Relaxed structures from a DFT study of Si2H6 adsorbed on Mo(110) precovered with 1.7 (CH3)3CN per nm²

They can include metastable forms and reference structures, such as a clean host or a free molecule. Learned potentials proposed many of the starting structures, and made any amorphous part.

A slab (C12H33Mo100N3Si2), relaxed in rev-vdW-DF2 with the first 50 atoms held:
150
Lattice="13.6343 0 0 -4.5448 12.8545 0 0 0 27.5" pbc="T T F"
Mo 0 0 6
Mo 2.727 0 6
Mo 5.454 0 6
Mo 8.181 0 6
Mo 10.907 0 6
Mo -0.909 2.571 6
Mo 1.818 2.571 6
Mo 4.545 2.571 6
Mo 7.272 2.571 6
Mo 9.998 2.571 6
Mo -1.818 5.142 6
Mo 0.909 5.142 6
Mo 3.636 5.142 6
Mo 6.363 5.142 6
Mo 9.089 5.142 6
Mo -2.727 7.713 6
Mo 0 7.713 6
Mo 2.727 7.713 6
Mo 5.454 7.713 6
Mo 8.181 7.713 6
Mo -3.636 10.284 6
Mo -0.909 10.284 6
Mo 1.818 10.284 6
Mo 4.545 10.284 6
Mo 7.272 10.284 6
Mo 0.909 1.286 8.226
Mo 3.636 1.286 8.226
Mo 6.363 1.286 8.226
Mo 9.089 1.286 8.226
Mo 11.816 1.286 8.226
Mo 0 3.856 8.226
Mo 2.727 3.856 8.226
Mo 5.454 3.856 8.226
Mo 8.181 3.856 8.226
Mo 10.907 3.856 8.226
Mo -0.909 6.427 8.226
Mo 1.818 6.427 8.226
Mo 4.545 6.427 8.226
Mo 7.272 6.427 8.226
Mo 9.999 6.427 8.226
Mo -1.818 8.998 8.226
Mo 0.909 8.998 8.226
Mo 3.636 8.998 8.226
Mo 6.363 8.998 8.226
Mo 9.089 8.998 8.226
Mo -2.727 11.569 8.226
Mo 0 11.569 8.226
Mo 2.727 11.569 8.226
Mo 5.454 11.569 8.226
Mo 8.181 11.569 8.226
Mo -1.804 5.132 10.406
Mo 6.358 5.143 10.446
Mo 3.637 5.163 10.426
Mo -3.637 10.287 10.448
Mo 1.836 10.289 10.428
Mo 3.639 12.839 10.43
Mo 9.07 12.846 10.426
Mo 2.719 0 10.464
Mo 10.9 0.001 10.471
Mo -0.906 2.57 10.479
Mo 1.825 2.567 10.472
Mo 4.542 2.578 10.464
Mo 7.277 2.562 10.47
Mo 9.991 2.569 10.477
Mo 0.911 5.142 10.484
Mo 9.098 5.14 10.467
Mo -2.723 7.707 10.469
Mo -0.002 7.72 10.476
Mo 2.723 7.72 10.47
Mo 5.457 7.716 10.455
Mo 8.178 7.715 10.454
Mo -0.898 10.282 10.47
Mo 4.548 10.281 10.46
Mo 7.27 10.279 10.456
Mo 0.915 12.85 10.451
Mo 11.914 1.242 12.609
Mo 3.683 1.253 12.649
Mo 6.363 1.278 12.579
Mo 5.46 3.85 12.582
Mo -0.085 3.917 12.621
Mo 8.14 3.887 12.645
Mo 1.89 6.351 12.615
Mo 4.543 6.404 12.586
Mo 7.258 6.431 12.592
Mo 9.989 6.435 12.568
Mo -1.862 9.017 12.649
Mo 0.908 8.984 12.649
Mo 3.621 8.994 12.59
Mo 6.374 8.992 12.596
Mo 9.085 9.008 12.597
Mo -2.721 11.565 12.58
Mo 0.01 11.567 12.58
Mo 2.738 11.56 12.574
Mo 5.455 11.582 12.594
Mo 8.204 11.578 12.591
Mo 0.924 1.3 12.655
Mo 9.109 1.286 12.654
Mo 2.72 3.842 12.652
Mo 10.913 3.87 12.652
Mo -0.92 6.411 12.654
N 2.335 2.208 13.941
N 9.505 2.93 13.922
N -0.486 8.056 13.925
H 11.367 1.677 15.446
C 2.292 2.266 15.433
C 9.544 2.869 15.415
H 0.96 3.993 15.441
H 1.284 6.65 15.413
C -0.437 7.991 15.417
H 8.992 0.755 15.499
H 0.125 2.41 15.527
H 11.643 3.444 15.548
H 3.524 4.068 15.547
H -1.184 5.939 15.511
H 1.43 0.27 15.642
H 7.607 1.882 15.591
H 4.448 2.546 15.645
H 8.003 4.399 15.647
H 9.668 5.037 15.649
H -2.457 7.191 15.607
H 1.71 8.382 15.558
H -0.115 10.136 15.63
H 3.211 0.299 15.661
H -1.831 9.652 15.659
C 8.651 1.724 15.905
C 10.983 2.622 15.874
C 1.005 2.975 15.872
C -1.432 6.935 15.919
C 0.981 7.614 15.864
C 2.309 0.836 15.994
C 3.512 3.041 15.951
C 9.035 4.2 15.985
C -0.817 9.364 15.985
H 1.1 12.736 16.013
H 8.685 1.662 17.004
H 11.037 2.546 16.972
H 0.957 3.064 16.969
H -1.405 6.874 17.019
H 1.03 7.505 16.959
H 2.295 0.856 17.096
H 3.485 3.103 17.05
H 9.039 4.173 17.086
H -0.795 9.346 17.085
H 2.922 11.988 17.433
Si 1.51 12.474 17.429
H 0.641 11.398 17.996
H 6.355 2.757 18.084
Si 5.827 1.537 18.765
H 4.388 1.768 19.095
H 6.572 1.353 20.047

A slab (C12H33Mo100N3Si2), relaxed in rev-vdW-DF2 with the first 50 atoms held:
150
Lattice="13.6343 0 0 -4.5448 12.8545 0 0 0 27.5" pbc="T T F"
Mo 0 0 6
Mo 2.727 0 6
Mo 5.454 0 6
Mo 8.181 0 6
Mo 10.907 0 6
Mo -0.909 2.571 6
Mo 1.818 2.571 6
Mo 4.545 2.571 6
Mo 7.272 2.571 6
Mo 9.998 2.571 6
Mo -1.818 5.142 6
Mo 0.909 5.142 6
Mo 3.636 5.142 6
Mo 6.363 5.142 6
Mo 9.089 5.142 6
Mo -2.727 7.713 6
Mo 0 7.713 6
Mo 2.727 7.713 6
Mo 5.454 7.713 6
Mo 8.181 7.713 6
Mo -3.636 10.284 6
Mo -0.909 10.284 6
Mo 1.818 10.284 6
Mo 4.545 10.284 6
Mo 7.272 10.284 6
Mo 0.909 1.286 8.226
Mo 3.636 1.286 8.226
Mo 6.363 1.286 8.226
Mo 9.089 1.286 8.226
Mo 11.816 1.286 8.226
Mo 0 3.856 8.226
Mo 2.727 3.856 8.226
Mo 5.454 3.856 8.226
Mo 8.181 3.856 8.226
Mo 10.907 3.856 8.226
Mo -0.909 6.427 8.226
Mo 1.818 6.427 8.226
Mo 4.545 6.427 8.226
Mo 7.272 6.427 8.226
Mo 9.999 6.427 8.226
Mo -1.818 8.998 8.226
Mo 0.909 8.998 8.226
Mo 3.636 8.998 8.226
Mo 6.363 8.998 8.226
Mo 9.089 8.998 8.226
Mo -2.727 11.569 8.226
Mo 0 11.569 8.226
Mo 2.727 11.569 8.226
Mo 5.454 11.569 8.226
Mo 8.181 11.569 8.226
Mo 10.915 0.018 10.442
Mo -1.804 5.133 10.414
Mo 6.362 5.142 10.446
Mo 3.642 5.165 10.428
Mo 2.714 7.7 10.443
Mo -3.636 10.284 10.444
Mo 1.841 10.282 10.431
Mo 4.538 10.289 10.435
Mo 3.644 12.832 10.43
Mo 9.069 12.842 10.428
Mo 2.717 -0.001 10.46
Mo -0.908 2.574 10.49
Mo 1.825 2.565 10.475
Mo 4.541 2.582 10.46
Mo 7.273 2.567 10.461
Mo 9.985 2.569 10.478
Mo 0.908 5.14 10.489
Mo 9.098 5.137 10.471
Mo -2.72 7.706 10.471
Mo -0.002 7.726 10.479
Mo 5.455 7.721 10.463
Mo 8.181 7.712 10.451
Mo -0.905 10.283 10.462
Mo 7.264 10.281 10.463
Mo 0.914 12.851 10.459
Mo 11.911 1.244 12.613
Mo 0.907 1.307 12.644
Mo 6.341 1.298 12.604
Mo 9.093 1.29 12.626
Mo 2.709 3.848 12.646
Mo 5.454 3.845 12.587
Mo 8.143 3.88 12.65
Mo 1.891 6.352 12.608
Mo 4.556 6.393 12.587
Mo 7.263 6.422 12.602
Mo 9.99 6.432 12.574
Mo -1.857 9.025 12.649
Mo 0.904 8.993 12.628
Mo 3.633 8.981 12.627
Mo 6.423 8.956 12.591
Mo 9.09 9.007 12.601
Mo -2.715 11.572 12.585
Mo -0.019 11.585 12.607
Mo 5.468 11.58 12.629
Mo 8.215 11.57 12.584
Mo 3.647 1.274 12.656
Mo -0.096 3.924 12.655
Mo 10.921 3.874 12.661
Mo -0.92 6.408 12.664
Mo 2.697 11.589 12.659
H 1.418 12.495 13.759
N 2.289 2.239 13.945
N 9.513 2.897 13.914
N -0.476 8.069 13.915
H 4.107 8.892 14.442
H 5.713 11.16 14.442
Si 4.098 10.602 14.543
H 11.643 2.038 15.311
H 1.269 6.571 15.296
H 10.401 0.749 15.411
C 2.208 2.272 15.436
C 9.597 2.784 15.403
H 0.198 3.116 15.386
C -0.349 8.025 15.404
H 1.825 8.265 15.443
H 7.948 1.357 15.543
H 1.503 4.332 15.547
H 0.792 0.61 15.559
H 3.913 3.621 15.637
H 10.951 4.473 15.594
H -1.194 6.031 15.574
H 0.142 10.146 15.579
H 2.505 0.121 15.652
H 4.341 1.892 15.708
H 7.452 3.064 15.692
H 9.227 4.913 15.714
H -2.404 7.341 15.683
H -1.6 9.788 15.707
C 10.675 1.754 15.77
C 1.06 7.548 15.777
C 1.177 3.327 15.858
C 1.781 0.893 15.959
C 8.238 2.338 15.958
C 3.585 2.636 16.009
C 9.974 4.151 15.987
C -1.383 7.044 15.969
C -0.593 9.428 15.977
H 10.822 1.705 16.86
H 1.157 7.413 16.866
Si 4.02 10.665 16.888
H 1.035 3.327 16.951
H 1.721 0.903 17.058
H 8.283 2.253 17.055
H 3.545 2.67 17.109
H 10.041 4.097 17.085
H -1.32 7.004 17.068
H -0.509 9.411 17.075
H 4.199 12.076 17.349
H 2.689 10.174 17.361
H 5.088 9.823 17.51

A slab (C12H33Mo100N3Si2), relaxed in rev-vdW-DF2 with the first 50 atoms held:
150
Lattice="13.6343 0 0 -4.5448 12.8545 0 0 0 27.5" pbc="T T F"
Mo 0 0 6
Mo 2.727 0 6
Mo 5.454 0 6
Mo 8.181 0 6
Mo 10.907 0 6
Mo -0.909 2.571 6
Mo 1.818 2.571 6
Mo 4.545 2.571 6
Mo 7.272 2.571 6
Mo 9.998 2.571 6
Mo -1.818 5.142 6
Mo 0.909 5.142 6
Mo 3.636 5.142 6
Mo 6.363 5.142 6
Mo 9.089 5.142 6
Mo -2.727 7.713 6
Mo 0 7.713 6
Mo 2.727 7.713 6
Mo 5.454 7.713 6
Mo 8.181 7.713 6
Mo -3.636 10.284 6
Mo -0.909 10.284 6
Mo 1.818 10.284 6
Mo 4.545 10.284 6
Mo 7.272 10.284 6
Mo 0.909 1.286 8.226
Mo 3.636 1.286 8.226
Mo 6.363 1.286 8.226
Mo 9.089 1.286 8.226
Mo 11.816 1.286 8.226
Mo 0 3.856 8.226
Mo 2.727 3.856 8.226
Mo 5.454 3.856 8.226
Mo 8.181 3.856 8.226
Mo 10.907 3.856 8.226
Mo -0.909 6.427 8.226
Mo 1.818 6.427 8.226
Mo 4.545 6.427 8.226
Mo 7.272 6.427 8.226
Mo 9.999 6.427 8.226
Mo -1.818 8.998 8.226
Mo 0.909 8.998 8.226
Mo 3.636 8.998 8.226
Mo 6.363 8.998 8.226
Mo 9.089 8.998 8.226
Mo -2.727 11.569 8.226
Mo 0 11.569 8.226
Mo 2.727 11.569 8.226
Mo 5.454 11.569 8.226
Mo 8.181 11.569 8.226
Mo -1.806 5.132 10.407
Mo 6.358 5.143 10.445
Mo 3.634 5.162 10.429
Mo -3.637 10.287 10.448
Mo 1.836 10.288 10.426
Mo 3.639 12.837 10.427
Mo 9.07 12.848 10.428
Mo 0.915 12.85 10.449
Mo 2.718 0.001 10.464
Mo 10.901 0.001 10.471
Mo -0.909 2.57 10.482
Mo 1.825 2.568 10.476
Mo 4.542 2.578 10.464
Mo 7.277 2.562 10.467
Mo 9.99 2.57 10.475
Mo 0.909 5.142 10.483
Mo 9.098 5.141 10.469
Mo -2.721 7.705 10.47
Mo -0.001 7.721 10.475
Mo 2.723 7.72 10.47
Mo 5.457 7.715 10.456
Mo 8.179 7.714 10.455
Mo -0.9 10.281 10.468
Mo 4.55 10.281 10.459
Mo 7.271 10.279 10.456
Mo 11.91 1.24 12.611
Mo 3.69 1.255 12.645
Mo 6.366 1.28 12.577
Mo 9.106 1.286 12.644
Mo -0.09 3.918 12.616
Mo 5.462 3.852 12.58
Mo 8.139 3.889 12.648
Mo 1.889 6.354 12.617
Mo 4.544 6.404 12.587
Mo 7.259 6.43 12.594
Mo 9.99 6.434 12.573
Mo 0.917 8.983 12.642
Mo 3.623 8.994 12.592
Mo 6.374 8.991 12.596
Mo 9.085 9.01 12.595
Mo -2.722 11.565 12.582
Mo 0.008 11.569 12.573
Mo 2.74 11.561 12.568
Mo 5.455 11.583 12.593
Mo 8.205 11.578 12.591
Mo 0.927 1.297 12.66
Mo 2.713 3.842 12.661
Mo 10.908 3.868 12.659
Mo -0.922 6.419 12.658
Mo -1.856 9.024 12.65
N 2.344 2.198 13.941
N 9.49 2.917 13.927
N -0.482 8.062 13.925
H 10.993 1.215 15.392
C 2.323 2.237 15.434
C 9.53 2.833 15.419
H 1.596 7.118 15.371
C -0.377 8.048 15.416
H 8.45 0.933 15.515
H 11.703 2.855 15.526
H 0.491 3.415 15.506
H 0.24 5.957 15.543
H 1.13 9.633 15.5
H 2.203 0.067 15.647
H 3.869 0.706 15.626
H 0.228 1.647 15.567
H 7.403 2.376 15.605
H 4.258 3.236 15.598
H 2.865 4.353 15.55
H -0.555 10.217 15.601
H 8.445 4.707 15.692
H 10.218 4.888 15.652
H -2.145 6.797 15.667
H -2.482 8.547 15.695
C 10.866 2.216 15.848
C 0.608 6.952 15.843
C 8.372 1.957 15.92
C 0.885 2.464 15.909
C 3.218 3.379 15.935
C 0.13 9.411 15.912
C 2.842 0.9 15.981
C 9.395 4.244 16.005
C -1.764 7.772 16.011
H 10.916 2.099 16.942
H 0.755 6.959 16.934
H 8.389 1.896 17.019
H 0.841 2.509 17.009
H 3.21 3.42 17.035
H 0.202 9.414 17.011
H 2.854 0.917 17.082
H 9.422 4.208 17.105
H -1.718 7.765 17.111
H -1.171 4.609 17.355
Si -1.112 4.748 18.838
H 1.968 5.591 18.899
H -1.696 6.07 19.216
H 1.651 3.234 19.356
H 11.691 3.669 19.453
Si 1.1 4.6 19.603
H 1.157 4.871 21.07

A slab (C12H33Mo100N3Si2), relaxed in rev-vdW-DF2 with the first 50 atoms held:
150
Lattice="13.6343 0 0 -4.5448 12.8545 0 0 0 27.5" pbc="T T F"
Mo 0 0 6
Mo 2.727 0 6
Mo 5.454 0 6
Mo 8.181 0 6
Mo 10.907 0 6
Mo -0.909 2.571 6
Mo 1.818 2.571 6
Mo 4.545 2.571 6
Mo 7.272 2.571 6
Mo 9.998 2.571 6
Mo -1.818 5.142 6
Mo 0.909 5.142 6
Mo 3.636 5.142 6
Mo 6.363 5.142 6
Mo 9.089 5.142 6
Mo -2.727 7.713 6
Mo 0 7.713 6
Mo 2.727 7.713 6
Mo 5.454 7.713 6
Mo 8.181 7.713 6
Mo -3.636 10.284 6
Mo -0.909 10.284 6
Mo 1.818 10.284 6
Mo 4.545 10.284 6
Mo 7.272 10.284 6
Mo 0.909 1.286 8.226
Mo 3.636 1.286 8.226
Mo 6.363 1.286 8.226
Mo 9.089 1.286 8.226
Mo 11.816 1.286 8.226
Mo 0 3.856 8.226
Mo 2.727 3.856 8.226
Mo 5.454 3.856 8.226
Mo 8.181 3.856 8.226
Mo 10.907 3.856 8.226
Mo -0.909 6.427 8.226
Mo 1.818 6.427 8.226
Mo 4.545 6.427 8.226
Mo 7.272 6.427 8.226
Mo 9.999 6.427 8.226
Mo -1.818 8.998 8.226
Mo 0.909 8.998 8.226
Mo 3.636 8.998 8.226
Mo 6.363 8.998 8.226
Mo 9.089 8.998 8.226
Mo -2.727 11.569 8.226
Mo 0 11.569 8.226
Mo 2.727 11.569 8.226
Mo 5.454 11.569 8.226
Mo 8.181 11.569 8.226
Mo -1.806 5.132 10.406
Mo 6.358 5.143 10.446
Mo 3.634 5.162 10.429
Mo -3.637 10.287 10.448
Mo 1.836 10.288 10.426
Mo 3.638 12.837 10.427
Mo 9.07 12.848 10.428
Mo 0.915 12.85 10.449
Mo 2.718 0.001 10.464
Mo 10.902 0.001 10.471
Mo -0.909 2.57 10.482
Mo 1.825 2.568 10.476
Mo 4.542 2.578 10.464
Mo 7.277 2.563 10.468
Mo 9.99 2.57 10.475
Mo 0.909 5.142 10.483
Mo 9.098 5.141 10.47
Mo -2.721 7.705 10.47
Mo -0.002 7.721 10.475
Mo 2.723 7.719 10.47
Mo 5.457 7.715 10.456
Mo 8.18 7.714 10.455
Mo -0.9 10.281 10.468
Mo 4.55 10.28 10.459
Mo 7.271 10.279 10.456
Mo 11.91 1.24 12.612
Mo 3.689 1.255 12.645
Mo 6.365 1.28 12.577
Mo 9.105 1.285 12.641
Mo -0.09 3.918 12.616
Mo 5.462 3.852 12.581
Mo 8.14 3.888 12.649
Mo 1.889 6.354 12.618
Mo 4.544 6.404 12.587
Mo 7.259 6.43 12.595
Mo 9.991 6.434 12.573
Mo 0.916 8.984 12.641
Mo 3.622 8.994 12.592
Mo 6.374 8.991 12.595
Mo 9.086 9.01 12.596
Mo -2.722 11.565 12.582
Mo 0.008 11.569 12.573
Mo 2.74 11.561 12.567
Mo 5.454 11.582 12.592
Mo 8.205 11.578 12.591
Mo 0.927 1.298 12.661
Mo 2.713 3.842 12.662
Mo 10.908 3.868 12.658
Mo -0.922 6.419 12.658
Mo -1.856 9.024 12.651
N 2.343 2.198 13.943
N 9.493 2.914 13.925
N -0.48 8.064 13.925
H 11.047 1.237 15.342
C 2.325 2.236 15.436
C 9.541 2.813 15.415
H 1.645 7.218 15.366
C -0.372 8.046 15.417
H 8.51 0.885 15.499
H 11.715 2.89 15.534
H 0.482 3.396 15.516
H 2.85 4.356 15.545
H 0.349 5.988 15.52
H 1.055 9.702 15.508
H 2.226 0.065 15.647
H 3.886 0.72 15.618
H 0.236 1.625 15.582
H 7.427 2.301 15.604
H 4.252 3.251 15.608
H -0.656 10.203 15.612
H 8.412 4.655 15.723
H 10.178 4.882 15.667
H -2.077 6.711 15.657
H -2.498 8.441 15.706
C 10.892 2.22 15.828
C 0.666 6.997 15.834
C 8.408 1.904 15.912
C 0.888 2.448 15.917
C 3.209 3.388 15.936
C 0.067 9.43 15.919
C 2.86 0.904 15.979
C 9.377 4.213 16.019
C -1.743 7.699 16.011
H 10.936 2.063 16.918
H 0.81 6.995 16.926
H 8.431 1.833 17.011
H 0.852 2.494 17.018
H 3.19 3.435 17.037
H 0.139 9.431 17.018
H 2.877 0.92 17.08
H 9.416 4.164 17.119
H -1.694 7.681 17.111
H -1.215 4.697 17.296
Si -0.799 4.644 18.727
H 0.689 4.76 18.793
H 12.756 1.469 19.022
H -1.398 5.811 19.442
H 10.643 2.505 19.599
Si 12.127 2.636 19.709
H 12.502 2.6 21.154
